Relaxed point defects in BaTi4O9 (Pmmn)

Each is one defect in a periodic cell, named by the atoms that it adds and removes. Nearby atoms may have rearranged, and its site needn't be the most stable one. Unless it was free, the lattice is the bulk crystal's, which may come from another functional.

One interstitial S atom (Ba8O72STi32, charge +3, atomic moments summing to 0.8 μB), loosely relaxed in r2SCAN:
113
Lattice="-7.5711 0 6.3231 7.5711 0 6.3231 0 14.571 0" pbc="T T T"
O 1.027 10.928 1.069
Ba 0.941 3.644 1.37
O -0.968 8.781 1.483
Ti 0.981 9.122 1.533
Ti 0.981 12.736 1.532
O -0.968 13.078 1.482
Ti -0.984 0.545 1.926
Ti -0.984 6.742 1.927
O 0.941 0.152 2.191
O 0.941 7.134 2.192
O -0.968 2.192 2.878
O 2.857 2.205 2.888
O -0.968 5.096 2.878
O 2.858 5.083 2.889
O 0.946 9.472 3.387
O 0.945 12.386 3.386
O -2.861 9.472 3.472
O -2.861 12.386 3.471
O -0.957 7.432 4.082
O 2.842 7.436 4.076
O -4.755 7.462 4.122
O -4.755 14.397 4.121
O -0.957 14.426 4.081
O 2.842 14.423 4.075
Ti 0.947 7.758 4.219
Ti 0.946 14.1 4.218
Ti -2.852 7.823 4.411
Ti 4.73 7.881 4.408
Ti -2.852 14.035 4.41
Ti 4.729 13.977 4.407
O 0.944 1.467 4.739
O 0.944 5.82 4.739
O 4.723 1.428 4.81
O -2.852 1.461 4.8
Ti -4.712 1.879 4.789
Ti -0.949 1.88 4.757
Ti 2.84 1.879 4.762
Ti -4.712 5.409 4.79
Ti -0.949 5.407 4.758
Ti 2.841 5.408 4.763
O -2.851 5.826 4.801
O 4.723 5.86 4.812
Ba -0.95 10.93 4.833
Ba 2.88 10.93 4.812
Ba -4.634 10.929 5.207
O -4.763 3.644 5.324
O -0.96 3.644 5.32
O 2.87 3.644 5.321
O 0.961 8.646 5.813
O -6.64 8.778 5.845
Ba 6.455 10.929 5.789
O -6.64 13.079 5.844
O 0.961 13.211 5.812
O -2.835 8.654 5.954
O 4.688 8.73 5.953
O 4.687 13.127 5.952
O -2.836 13.203 5.953
O -4.72 1.397 6.707
O -0.899 1.361 6.697
O 2.774 1.374 6.709
O 6.594 1.371 6.703
O -4.72 5.891 6.708
O -0.898 5.927 6.698
O 2.773 5.913 6.71
O 6.594 5.916 6.703
O 1.008 10.929 7.197
O -2.847 10.929 7.331
O 4.57 10.928 7.495
Ba 0.933 3.642 7.632
Ti 0.975 9.053 7.554
Ti 0.975 12.805 7.553
Ba -2.837 3.643 7.671
Ba 4.72 3.643 7.687
O -4.725 8.717 7.808
O 2.805 8.706 7.848
O -0.92 8.757 7.811
O -4.725 13.141 7.808
O -0.92 13.101 7.81
O 2.805 13.152 7.848
Ti 4.668 9.125 7.948
Ti -2.812 9.154 7.877
Ti -2.812 12.705 7.877
Ti 4.669 12.733 7.948
Ti -4.692 0.564 8.254
Ti -0.95 0.552 8.262
Ti 2.815 0.58 8.279
Ti -4.692 6.723 8.255
Ti -0.95 6.735 8.263
Ti 2.815 6.708 8.28
O -2.819 0.158 8.516
O 4.701 0.159 8.536
O -2.819 7.129 8.516
O 4.701 7.127 8.536
O 0.935 0.043 8.59
O 0.934 7.244 8.591
O -0.911 2.183 9.224
O 2.774 2.201 9.235
O -0.912 5.105 9.224
O 2.775 5.087 9.236
S -0.024 10.93 9.427
O -2.846 9.476 9.74
O 0.905 9.723 9.666
O 0.905 12.135 9.666
O -2.846 12.383 9.739
O -0.956 7.468 10.439
O -0.957 14.391 10.438
Ti 0.923 7.718 10.747
Ti 0.923 14.141 10.747
Ti -1.007 1.876 11.099
Ti -1.006 5.412 11.1
O 0.928 1.395 11.204
O 0.928 5.893 11.205
O -0.974 3.644 11.642

One interstitial C atom (Ba8CO72Ti32, charge +2), loosely relaxed in r2SCAN:
113
Lattice="-7.5711 0 6.3231 7.5711 0 6.3231 0 14.571 0" pbc="T T T"
O 0.926 10.924 0.988
Ba 0.967 3.73 1.302
O -0.962 8.731 1.54
Ti 0.962 12.671 1.545
O -0.954 13.12 1.501
Ti 0.916 9.161 1.592
Ti -0.936 0.487 1.85
Ti -0.959 6.732 1.98
O 0.937 0.118 2.236
O 0.923 7.158 2.239
O -0.931 2.246 2.771
O 2.816 2.185 2.856
O -0.94 5.087 2.938
O 2.72 5.137 2.943
O -2.836 12.333 3.421
O 0.919 12.333 3.429
O -2.843 9.476 3.457
O 0.921 9.5 3.453
O -0.957 14.484 4.042
O -4.732 7.439 4.141
O -0.958 7.429 4.142
O 2.828 14.389 4.123
O -4.692 14.471 4.122
O 2.822 7.468 4.153
Ti -2.824 13.913 4.314
Ti 0.941 13.959 4.345
Ti 4.688 13.961 4.337
Ti -2.84 7.825 4.417
Ti 0.923 7.846 4.424
Ti 4.723 7.844 4.414
Ti -0.737 1.925 4.537
O 4.737 1.435 4.734
Ti 2.896 1.893 4.742
O 0.985 1.439 4.808
Ti -4.885 1.925 4.772
Ti -4.727 5.435 4.81
Ti -0.939 5.403 4.81
Ti 2.819 5.457 4.802
O -2.836 5.814 4.842
O 4.726 5.842 4.799
O 0.935 5.875 4.882
Ba -4.724 10.851 5.021
Ba -0.951 10.857 5.029
Ba 2.845 10.853 4.977
O -2.788 1.55 5.107
O -0.808 3.601 5.321
O 2.883 3.649 5.269
O -4.841 3.655 5.371
O -6.651 13.198 5.934
O -2.804 13.195 5.926
O 0.901 13.179 5.926
O 4.76 13.178 5.922
O -6.615 8.684 5.963
O -2.845 8.652 5.97
O 0.924 8.705 5.961
O 4.722 8.674 5.963
C -2.407 1.691 6.389
O -1.221 1.143 6.532
O -4.969 1.25 6.626
O 6.655 1.309 6.61
O 2.888 1.433 6.694
O -4.73 5.92 6.754
O -0.957 5.874 6.76
O 2.84 5.858 6.762
O 6.606 5.864 6.757
O -2.842 10.91 7.314
O 0.99 10.939 7.341
O 4.703 10.926 7.338
Ba 4.704 3.735 7.642
Ba 0.974 3.719 7.688
Ti 0.965 12.705 7.83
Ti 4.711 12.695 7.81
O -4.743 13.09 7.827
O 2.85 13.172 7.82
O -0.943 8.74 7.873
O 2.839 8.725 7.865
O -4.743 8.754 7.882
Ti -2.842 9.15 7.906
Ti 0.965 9.162 7.918
Ti 4.73 9.152 7.911
Ti -2.847 12.677 7.85
O -0.938 13.094 7.873
Ba -2.883 3.954 7.983
Ti -4.758 0.552 8.219
Ti 2.876 0.603 8.24
Ti 2.838 6.738 8.3
Ti -4.764 6.789 8.288
Ti -0.934 6.77 8.284
O -2.858 0.091 8.542
O 0.947 0.22 8.452
O 4.752 0.152 8.539
Ti -0.936 0.465 8.453
O -2.844 7.114 8.566
O 4.726 7.124 8.565
O 0.951 7.153 8.559
O -0.976 2.191 9.12
O 2.961 2.22 9.248
O -0.856 5.117 9.268
O 2.818 5.093 9.267
O -2.849 12.331 9.744
O 0.997 12.411 9.739
O -2.835 9.486 9.771
O 0.95 9.507 9.78
O -0.943 14.412 10.342
O -0.948 7.453 10.473
Ti 0.948 7.846 10.743
Ti 0.994 13.993 10.703
O 0.898 1.496 10.974
Ti -0.99 1.914 11.079
Ti -0.934 5.47 11.125
O 0.947 5.872 11.199
Ba -0.95 10.916 11.296
O -0.993 3.647 11.625

One interstitial C atom (Ba8CO72Ti32, charge +4), loosely relaxed in r2SCAN:
113
Lattice="-7.5711 0 6.3231 7.5711 0 6.3231 0 14.571 0" pbc="T T T"
O 0.923 10.915 1.003
Ba 0.927 3.832 1.329
O -0.952 8.699 1.509
Ti 0.964 12.645 1.548
O -0.956 13.119 1.539
Ti 0.94 9.119 1.562
Ti -0.913 0.51 1.882
Ti -0.948 6.725 1.948
O 0.974 0.198 2.108
O 0.951 7.118 2.208
O -0.951 2.229 2.848
O 2.766 2.187 2.854
O -0.945 5.066 2.922
O 2.849 5.105 2.906
O -2.84 9.449 3.427
O 0.941 9.469 3.419
O 0.945 12.388 3.43
O -2.838 12.287 3.554
O -4.729 7.412 4.12
O -0.95 7.413 4.121
O 2.841 7.451 4.117
Ti -2.84 13.957 4.092
O -4.739 14.448 4.054
O 2.821 14.427 4.073
O -0.942 14.451 4.054
Ti -2.84 7.801 4.399
Ti 0.944 7.815 4.389
Ti 4.736 7.859 4.374
Ti 0.915 13.976 4.412
Ti 4.729 14.037 4.4
Ti -4.849 1.932 4.634
Ti -0.831 1.936 4.626
O 4.733 1.461 4.746
Ti 2.856 1.924 4.791
Ti -4.735 5.407 4.775
Ti -0.946 5.41 4.775
Ti 2.845 5.467 4.758
O -2.839 5.799 4.82
O 0.952 5.833 4.821
O 4.734 5.876 4.826
O -2.839 1.419 4.883
O 0.928 1.44 4.901
Ba -4.783 10.736 4.982
Ba -0.895 10.735 4.984
Ba 2.819 10.809 4.998
O 2.864 3.648 5.3
O -4.791 3.598 5.373
O -0.895 3.599 5.368
O -6.623 8.674 5.928
O -2.84 8.669 5.934
O 0.942 8.672 5.928
O 4.734 8.725 5.911
O -6.606 13.184 5.957
O 0.923 13.186 5.958
O 4.729 13.195 5.964
O -2.841 13.985 6.024
C -2.838 0.795 6.177
O -4.017 1.248 6.746
O -1.657 1.245 6.742
O 2.901 1.339 6.665
O 6.561 1.338 6.665
O -4.725 5.887 6.719
O -0.95 5.886 6.721
O 2.835 5.856 6.735
O 6.63 5.855 6.735
O -2.845 11.001 7.207
O 0.962 10.913 7.323
O 4.731 10.911 7.357
Ba 0.963 3.829 7.648
Ba 4.733 3.752 7.616
Ba -2.839 3.811 7.727
O 2.843 8.7 7.831
O -4.731 8.751 7.828
O -0.95 8.751 7.828
Ti 4.734 12.649 7.775
Ti 0.953 9.12 7.886
Ti 4.733 9.095 7.895
Ti -2.841 9.185 7.86
Ti 0.924 12.644 7.866
O -4.713 13.107 7.856
O -0.972 13.105 7.857
O 2.845 13.118 7.862
Ti -2.843 12.651 8.013
Ti 2.803 0.509 8.205
Ti 2.835 6.725 8.271
Ti -4.723 6.763 8.251
Ti -0.956 6.762 8.252
O 0.916 0.196 8.432
Ti -4.724 0.497 8.441
Ti -0.958 0.495 8.445
O 0.941 7.12 8.532
O 4.73 7.106 8.532
O -2.839 7.163 8.529
O 4.731 0.127 8.578
O -2.841 0.063 8.723
O -0.875 2.185 9.177
O 2.839 2.227 9.178
O -0.954 5.103 9.229
O 2.837 5.066 9.243
O -2.839 9.514 9.716
O 0.953 9.468 9.743
O 0.942 12.381 9.748
O -2.84 12.316 9.818
O -0.945 7.449 10.44
O -0.932 14.424 10.396
Ti 0.95 7.814 10.714
Ti 0.975 13.967 10.729
Ti -0.96 1.921 11.114
Ti -0.953 5.464 11.081
O 0.942 5.833 11.145
O 0.963 1.432 11.227
Ba -0.923 10.811 11.317
O -0.968 3.645 11.626

One interstitial C atom (Ba8CO72Ti32), loosely relaxed in r2SCAN:
113
Lattice="-7.5711 0 6.3231 7.5711 0 6.3231 0 14.571 0" pbc="T T T"
O 0.928 10.929 1.108
Ba 0.924 3.643 1.367
O -0.961 8.708 1.519
O -0.961 13.15 1.519
Ti 0.926 9.114 1.556
Ti 0.926 12.744 1.556
Ti -0.987 0.557 1.939
Ti -0.987 6.73 1.937
O 0.93 0.193 2.184
O 0.93 7.095 2.184
O -1.007 2.221 2.897
O 2.866 2.219 2.895
O -1.008 5.065 2.896
O 2.866 5.067 2.894
O 0.93 9.444 3.444
O -2.872 9.469 3.441
O -2.871 12.39 3.441
O 0.929 12.414 3.444
O -0.973 7.409 4.092
O 2.832 7.408 4.091
O -4.743 7.473 4.127
O -4.743 14.385 4.127
O -0.973 14.449 4.092
O 2.832 14.449 4.092
Ti -2.86 7.837 4.397
Ti 0.93 7.786 4.379
Ti 4.719 7.836 4.395
Ti -2.861 14.021 4.396
Ti 4.719 14.023 4.395
Ti 0.93 14.073 4.379
O 0.929 1.524 4.74
O 0.929 5.763 4.738
Ba -0.981 10.928 4.695
Ba 2.839 10.929 4.696
O -2.874 1.463 4.806
O 4.732 1.465 4.806
Ti -4.748 1.854 4.765
Ti -0.968 1.883 4.764
Ti 2.829 1.883 4.763
Ti -4.748 5.431 4.765
Ti -0.97 5.403 4.762
Ti 2.827 5.404 4.762
O -2.874 5.823 4.805
O 4.732 5.822 4.805
O -4.823 3.643 5.254
Ba -4.654 10.929 5.279
O -1.002 3.643 5.369
O 2.867 3.643 5.37
O -2.841 8.682 5.945
O 4.702 8.676 5.947
O -6.642 8.758 5.911
O -6.642 13.102 5.912
O -2.841 13.177 5.945
O 4.701 13.182 5.946
O 0.931 8.474 5.974
O 0.932 13.383 5.974
O 0.928 10.929 6.522
O -0.902 1.327 6.694
O 2.76 1.327 6.696
O -4.727 1.429 6.722
O 6.587 1.427 6.724
O -4.726 5.859 6.721
O 6.588 5.861 6.723
O -0.9 5.962 6.693
O 2.76 5.961 6.695
O -2.93 10.93 7.384
O 4.79 10.929 7.378
Ba 0.923 3.644 7.642
Ba -2.83 3.643 7.699
Ba 4.704 3.643 7.695
Ti 0.929 9.436 7.682
Ti 0.929 12.422 7.682
O -4.749 8.71 7.841
O -4.75 13.148 7.842
O -0.944 8.831 7.869
O 2.803 8.837 7.871
Ti -2.804 9.15 7.889
Ti 4.66 9.149 7.885
Ti -2.804 12.709 7.888
Ti 4.661 12.71 7.885
O -0.943 13.027 7.869
O 2.802 13.023 7.871
Ti -0.907 0.492 8.248
Ti -0.907 6.796 8.246
Ti 2.768 0.495 8.253
Ti -4.726 0.553 8.258
Ti -4.726 6.734 8.257
Ti 2.768 6.791 8.252
O -2.817 0.149 8.514
O 4.677 0.148 8.514
O -2.817 7.139 8.514
O 4.677 7.139 8.513
O 0.931 7.291 8.63
O 0.93 14.569 8.63
O -0.896 2.156 9.204
O 2.756 2.158 9.203
O -0.894 5.131 9.203
O 2.756 5.129 9.202
C 0.926 10.93 9.16
O -2.839 9.47 9.767
O -2.839 12.389 9.767
O 0.931 9.773 9.87
O 0.93 12.086 9.87
O -0.969 7.473 10.45
O -0.97 14.386 10.45
Ti 0.929 7.839 10.709
Ti 0.929 14.018 10.709
Ti -0.963 1.856 11.087
Ti -0.964 5.431 11.085
O 0.929 1.337 11.183
O 0.93 5.95 11.182
O -0.883 3.644 11.577
Ba -1.06 10.929 11.601

One interstitial C atom (Ba8CO72Ti32, charge +1, atomic moments summing to 0.8 μB), loosely relaxed in r2SCAN:
113
Lattice="-7.5711 0 6.3231 7.5711 0 6.3231 0 14.571 0" pbc="T T T"
O 0.93 10.929 1.091
Ba 0.936 3.645 1.374
O -0.968 8.723 1.512
Ti 0.929 9.113 1.543
Ti 0.929 12.745 1.543
O -0.968 13.136 1.511
Ti -0.992 0.549 1.937
Ti -0.992 6.738 1.937
O 0.929 0.182 2.178
O 0.929 7.105 2.178
O -1.006 2.213 2.892
O 2.864 2.208 2.891
O -1.007 5.075 2.892
O 2.865 5.079 2.891
O 0.929 9.446 3.432
O -2.887 9.472 3.445
O -2.887 12.387 3.444
O 0.929 12.412 3.431
O -0.973 7.417 4.083
O 2.833 7.419 4.083
O -4.748 7.474 4.139
O -4.748 14.385 4.138
O -0.973 14.441 4.083
O 2.832 14.439 4.083
Ti 0.929 7.78 4.343
Ti 0.929 14.078 4.343
Ti -2.857 7.843 4.397
Ti 4.715 7.843 4.397
Ti -2.857 14.016 4.396
Ti 4.715 14.016 4.397
O 0.928 1.515 4.73
O 0.928 5.771 4.729
Ba -0.987 10.928 4.684
Ba 2.847 10.928 4.681
O -2.866 1.457 4.806
O 4.723 1.456 4.806
Ti -4.723 1.863 4.774
Ti -0.963 1.883 4.761
Ti 2.818 1.881 4.76
Ti -4.723 5.424 4.774
Ti -0.963 5.405 4.761
Ti 2.818 5.406 4.761
O -2.866 5.831 4.806
O 4.723 5.832 4.806
O -4.785 3.644 5.277
O -0.997 3.644 5.361
O 2.859 3.643 5.354
Ba -4.627 10.929 5.351
O -2.824 8.681 5.948
O 4.684 8.682 5.948
O -6.643 8.75 5.891
O -6.642 13.108 5.89
O -2.825 13.177 5.947
O 4.684 13.177 5.948
O 0.931 8.473 5.953
O 0.931 13.383 5.951
O 0.931 10.928 6.512
O -0.893 1.328 6.7
O 2.753 1.327 6.7
O -4.721 1.408 6.717
O 6.582 1.411 6.72
O -4.721 5.879 6.717
O 6.582 5.877 6.719
O -0.893 5.959 6.7
O 2.752 5.96 6.7
O -2.901 10.929 7.386
O 4.767 10.929 7.387
Ba 0.94 3.645 7.644
Ti 0.933 9.387 7.634
Ti 0.933 12.47 7.633
Ba -2.849 3.644 7.7
Ba 4.69 3.644 7.693
O -4.742 8.724 7.834
O -4.742 13.134 7.834
O -0.92 8.841 7.869
O 2.783 8.841 7.87
Ti -2.8 9.15 7.891
Ti 4.662 9.149 7.89
Ti -2.799 12.708 7.89
Ti 4.662 12.71 7.89
O -0.92 13.017 7.868
O 2.783 13.017 7.87
Ti -4.72 0.546 8.257
Ti -0.909 0.499 8.255
Ti 2.769 0.502 8.257
Ti -4.72 6.74 8.257
Ti -0.909 6.788 8.255
Ti 2.769 6.785 8.257
O -2.812 0.142 8.514
O 4.672 0.143 8.515
O -2.812 7.146 8.514
O 4.671 7.144 8.514
O 0.929 0.001 8.645
O 0.93 7.287 8.646
O -0.9 2.154 9.21
O 2.759 2.154 9.212
O -0.899 5.133 9.211
O 2.759 5.133 9.213
C 0.93 10.929 9.182
O -2.823 9.472 9.768
O 0.932 9.797 9.849
O 0.931 12.062 9.849
O -2.823 12.386 9.767
O -0.964 7.475 10.463
O -0.964 14.384 10.463
Ti 0.928 7.755 10.737
Ti 0.928 14.104 10.737
Ti -0.993 1.863 11.095
Ti -0.993 5.425 11.095
O 0.928 1.371 11.203
O 0.928 5.917 11.203
O -0.93 3.644 11.601
Ba -1.083 10.928 11.67

One interstitial C atom (Ba8CO72Ti32, charge +3, atomic moments summing to 0.9 μB), loosely relaxed in r2SCAN:
113
Lattice="-7.5711 0 6.3231 7.5711 0 6.3231 0 14.571 0" pbc="T T T"
O 0.901 10.922 0.992
Ba 0.916 3.747 1.374
O -0.951 8.705 1.504
Ti 0.931 12.665 1.534
O -0.946 13.124 1.549
Ti 0.939 9.133 1.555
Ti -0.917 0.579 1.944
Ti -0.941 6.731 1.936
O 0.947 0.183 2.174
O 0.954 7.126 2.204
O 2.851 2.189 2.869
O -0.931 5.071 2.902
O 2.854 5.095 2.898
O -1.099 2.175 2.963
O -2.845 9.447 3.417
O 0.95 9.474 3.413
O 0.946 12.37 3.444
O -2.808 12.258 3.568
Ti -2.807 13.954 4.002
O -4.728 14.516 4.029
O -4.731 7.422 4.116
O -0.947 7.427 4.108
O 2.842 7.447 4.105
O 2.847 14.402 4.145
O -0.947 14.432 4.151
Ti -2.838 7.807 4.387
Ti 0.949 7.818 4.378
Ti 4.735 7.86 4.361
Ti 0.92 13.956 4.405
Ti 4.808 14.05 4.402
Ti -4.908 2 4.506
O 4.753 1.435 4.811
O 0.977 1.48 4.771
Ti -0.795 1.89 4.807
Ti 2.883 1.93 4.797
Ti -4.737 5.42 4.774
Ti -0.947 5.419 4.762
Ti 2.851 5.463 4.759
O -2.841 5.81 4.8
O 0.955 5.836 4.808
O 4.733 5.88 4.817
O -2.946 1.426 5.023
Ba -0.896 10.744 4.979
Ba -4.777 10.763 4.97
Ba 2.824 10.844 4.993
O -0.9 3.639 5.347
O 2.89 3.658 5.324
O -4.78 3.614 5.36
O -6.625 8.677 5.921
O -2.839 8.673 5.926
O 0.944 8.667 5.921
O 4.732 8.713 5.904
C -3.357 0.658 6.042
O -6.506 13.218 5.971
O 0.954 13.184 5.976
O 4.74 13.156 5.953
O -2.98 14.017 6.064
O 2.833 1.306 6.634
O -1.012 1.357 6.711
O 6.64 1.442 6.732
O -4.728 5.883 6.714
O -0.955 5.908 6.705
O 2.828 5.871 6.724
O 6.637 5.876 6.719
O -4.254 1.19 6.767
O -2.844 11.005 7.208
O 0.946 10.904 7.318
O 4.734 10.894 7.344
Ba 4.765 3.746 7.626
Ba 0.919 3.79 7.612
Ba -2.808 3.756 7.728
Ti 4.739 12.649 7.74
O 2.838 8.7 7.827
O -4.734 8.752 7.815
O -0.956 8.754 7.823
Ti -2.847 9.194 7.849
O -0.974 13.105 7.817
Ti 0.947 9.12 7.877
Ti 4.726 9.096 7.882
Ti 0.918 12.643 7.866
O -4.704 13.083 7.933
O 2.842 13.077 7.879
Ti -2.826 12.651 8.055
Ti 2.793 0.481 8.181
Ti -4.725 6.755 8.247
Ti -0.962 6.762 8.245
Ti -0.922 0.557 8.291
Ti 2.83 6.723 8.269
O 0.936 0.129 8.523
O 4.72 0.097 8.503
O 0.936 7.121 8.527
O 4.731 7.1 8.523
O -2.845 7.166 8.522
Ti -4.737 0.423 8.585
O -2.788 0.084 8.699
O 2.824 2.271 9.064
O -0.913 2.186 9.233
O -0.963 5.107 9.216
O 2.826 5.069 9.237
O -2.848 9.516 9.71
O 0.955 9.469 9.736
O -2.8 12.3 9.835
O 0.94 12.353 9.775
O -0.948 7.461 10.429
O -0.904 14.4 10.507
Ti 0.947 7.819 10.704
Ti 0.981 13.965 10.704
Ti -0.954 1.918 11.121
Ti -0.952 5.455 11.08
O 0.941 5.84 11.129
O 0.956 1.469 11.177
Ba -0.925 10.8 11.32
O -0.975 3.666 11.623
